Relaxed structures: Sn2Sb2STe4

In Sn2Sb2STe4, one Te atom in 16 (6-fold site) was replaced by Se or Br. All runs used one cell of 36 atoms, in which the atoms and the lattice relaxed.

Sn2Sb2STe4 (P-3m1), relaxed in optPBE-vdW (VASP):
{"group": "P-3m1", "cell": {"a": 4.365, "c": 17.598}, "sites": [["S", "1a", 0, 0, 0], ["Sb", "2c", 0, 0, 0.3171], ["Sn", "2d", "1/3", "2/3", 0.0914], ["Te", "2d", "1/3", "2/3", 0.4137], ["Te", "2d", "1/3", "2/3", 0.7989]]}

Se substituting for Te (6-fold site) in Sn2Sb2STe4 (P-3m1), 1 in 16, relaxed in r2SCAN+rVV10 (our DFT code):
{"group": "P3m1", "cell": {"a": 8.559, "c": 17.266}, "sites": [["S", "1c", "2/3", "1/3", 0.9999], ["S", "3d", 0.1586, 0.3172, 0.9987], ["Sb", "1c", "2/3", "1/3", 0.3136], ["Sb", "1c", "2/3", "1/3", 0.6781], ["Sb", "3d", 0.1655, 0.3309, 0.6888], ["Sb", "3d", 0.1684, 0.3368, 0.3164], ["Se", "1a", 0, 0, 0.8048], ["Sn", "1a", 0, 0, 0.0885], ["Sn", "1b", "1/3", "2/3", 0.905], ["Sn", "3d", 0.3173, 0.1586, 0.9068], ["Sn", "3d", 0.5037, 0.0074, 0.0898], ["Te", "1a", 0, 0, 0.4126], ["Te", "1b", "1/3", "2/3", 0.1986], ["Te", "1b", "1/3", "2/3", 0.5949], ["Te", "3d", 0.0007, 0.5004, 0.4137], ["Te", "3d", 0.0011, 0.5006, 0.8004], ["Te", "3d", 0.3307, 0.1653, 0.5871], ["Te", "3d", 0.3363, 0.1682, 0.1995]]}

Se substituting for Te (6-fold site) in Sn2Sb2STe4 (P-3m1), 1 in 16, relaxed in rVV10 (our DFT code):
{"group": "P3m1", "cell": {"a": 8.739, "c": 17.322}, "sites": [["S", "1c", "2/3", "1/3", 0.9985], ["S", "3d", 0.1648, 0.3295, 0.9996], ["Sb", "1c", "2/3", "1/3", 0.3221], ["Sb", "1c", "2/3", "1/3", 0.6759], ["Sb", "3d", 0.1646, 0.3292, 0.6823], ["Sb", "3d", 0.1674, 0.3348, 0.3205], ["Se", "1a", 0, 0, 0.8002], ["Sn", "1a", 0, 0, 0.0926], ["Sn", "1b", "1/3", "2/3", 0.9066], ["Sn", "3d", 0.3204, 0.1602, 0.9042], ["Sn", "3d", 0.5022, 0.0044, 0.0897], ["Te", "1a", 0, 0, 0.4193], ["Te", "1b", "1/3", "2/3", 0.2027], ["Te", "1b", "1/3", "2/3", 0.5876], ["Te", "3d", 0.0012, 0.5006, 0.4206], ["Te", "3d", 0.331, 0.1655, 0.5807], ["Te", "3d", 0.3348, 0.1674, 0.2037], ["Te", "3d", 0.5002, 0.0003, 0.7969]]}

Se substituting for Te (6-fold site) in Sn2Sb2STe4 (P-3m1), 1 in 16, relaxed in optPBE-vdW (VASP):
{"group": "P3m1", "cell": {"a": 8.713, "c": 17.544}, "sites": [["S", "1c", "2/3", "1/3", 0.9999], ["S", "3d", 0.1607, 0.3215, 0.9986], ["Sb", "1c", "2/3", "1/3", 0.3157], ["Sb", "1c", "2/3", "1/3", 0.678], ["Sb", "3d", 0.1653, 0.3305, 0.6872], ["Sb", "3d", 0.1682, 0.3365, 0.3176], ["Se", "1a", 0, 0, 0.8024], ["Sn", "1a", 0, 0, 0.0895], ["Sn", "1b", "1/3", "2/3", 0.9048], ["Sn", "3d", 0.3177, 0.1589, 0.9059], ["Sn", "3d", 0.5036, 0.0071, 0.0905], ["Te", "1a", 0, 0, 0.4137], ["Te", "1b", "1/3", "2/3", 0.2006], ["Te", "1b", "1/3", "2/3", 0.5933], ["Te", "3d", 0.0006, 0.5003, 0.4147], ["Te", "3d", 0.0007, 0.5004, 0.7986], ["Te", "3d", 0.3307, 0.1654, 0.5861], ["Te", "3d", 0.3358, 0.1679, 0.2012]]}

Br substituting for Te (6-fold site) in Sn2Sb2STe4 (P-3m1), 1 in 16, relaxed in r2SCAN+rVV10 (our DFT code):
{"group": "P3m1", "cell": {"a": 8.642, "c": 17.173}, "sites": [["Br", "1a", 0, 0, 0.8042], ["S", "1c", "2/3", "1/3", 0.9945], ["S", "3d", 0.1562, 0.3123, 0.9995], ["Sb", "1c", "2/3", "1/3", 0.3089], ["Sb", "1c", "2/3", "1/3", 0.6767], ["Sb", "3d", 0.1676, 0.3352, 0.3197], ["Sb", "3d", 0.1682, 0.3363, 0.6845], ["Sn", "1a", 0, 0, 0.0857], ["Sn", "1b", "1/3", "2/3", 0.9013], ["Sn", "3d", 0.0018, 0.5009, 0.0939], ["Sn", "3d", 0.3388, 0.1694, 0.9147], ["Te", "1a", 0, 0, 0.4132], ["Te", "1b", "1/3", "2/3", 0.198], ["Te", "1b", "1/3", "2/3", 0.5916], ["Te", "3d", 0.0024, 0.5012, 0.7985], ["Te", "3d", 0.3329, 0.1664, 0.5855], ["Te", "3d", 0.3375, 0.1687, 0.1995], ["Te", "3d", 0.5002, 0.0003, 0.4127]]}

Br substituting for Te (6-fold site) in Sn2Sb2STe4 (P-3m1), 1 in 16, relaxed in rVV10 (our DFT code):
{"group": "P3m1", "cell": {"a": 8.811, "c": 17.243}, "sites": [["Br", "1a", 0, 0, 0.7994], ["S", "1c", "2/3", "1/3", 0.993], ["S", "3d", 0.1641, 0.3283, 0.9995], ["Sb", "1c", "2/3", "1/3", 0.3177], ["Sb", "1c", "2/3", "1/3", 0.6775], ["Sb", "3d", 0.166, 0.3321, 0.3234], ["Sb", "3d", 0.1677, 0.3353, 0.678], ["Sn", "1a", 0, 0, 0.0892], ["Sn", "1b", "1/3", "2/3", 0.9061], ["Sn", "3d", 0.005, 0.5025, 0.0943], ["Sn", "3d", 0.341, 0.1705, 0.9115], ["Te", "1a", 0, 0, 0.4203], ["Te", "1b", "1/3", "2/3", 0.202], ["Te", "1b", "1/3", "2/3", 0.5837], ["Te", "3d", 0.0013, 0.5006, 0.7952], ["Te", "3d", 0.3337, 0.1669, 0.5799], ["Te", "3d", 0.3345, 0.1672, 0.2031], ["Te", "3d", 0.5003, 0.0006, 0.4189]]}

Br substituting for Te (6-fold site) in Sn2Sb2STe4 (P-3m1), 1 in 16, relaxed in optPBE-vdW (VASP):
{"group": "P3m1", "cell": {"a": 8.79, "c": 17.454}, "sites": [["Br", "1a", 0, 0, 0.8011], ["S", "1c", "2/3", "1/3", 0.9938], ["S", "3d", 0.1599, 0.3199, 0.9994], ["Sb", "1c", "2/3", "1/3", 0.3117], ["Sb", "1c", "2/3", "1/3", 0.6776], ["Sb", "3d", 0.1669, 0.3337, 0.3207], ["Sb", "3d", 0.1683, 0.3365, 0.6824], ["Sn", "1a", 0, 0, 0.0864], ["Sn", "1b", "1/3", "2/3", 0.9023], ["Sn", "3d", 0.0034, 0.5017, 0.0948], ["Sn", "3d", 0.3403, 0.1701, 0.9135], ["Te", "1a", 0, 0, 0.415], ["Te", "1b", "1/3", "2/3", 0.2], ["Te", "1b", "1/3", "2/3", 0.5893], ["Te", "3d", 0.0019, 0.501, 0.7969], ["Te", "3d", 0.3331, 0.1665, 0.5847], ["Te", "3d", 0.3363, 0.1682, 0.2013], ["Te", "3d", 0.5003, 0.0006, 0.4138]]}
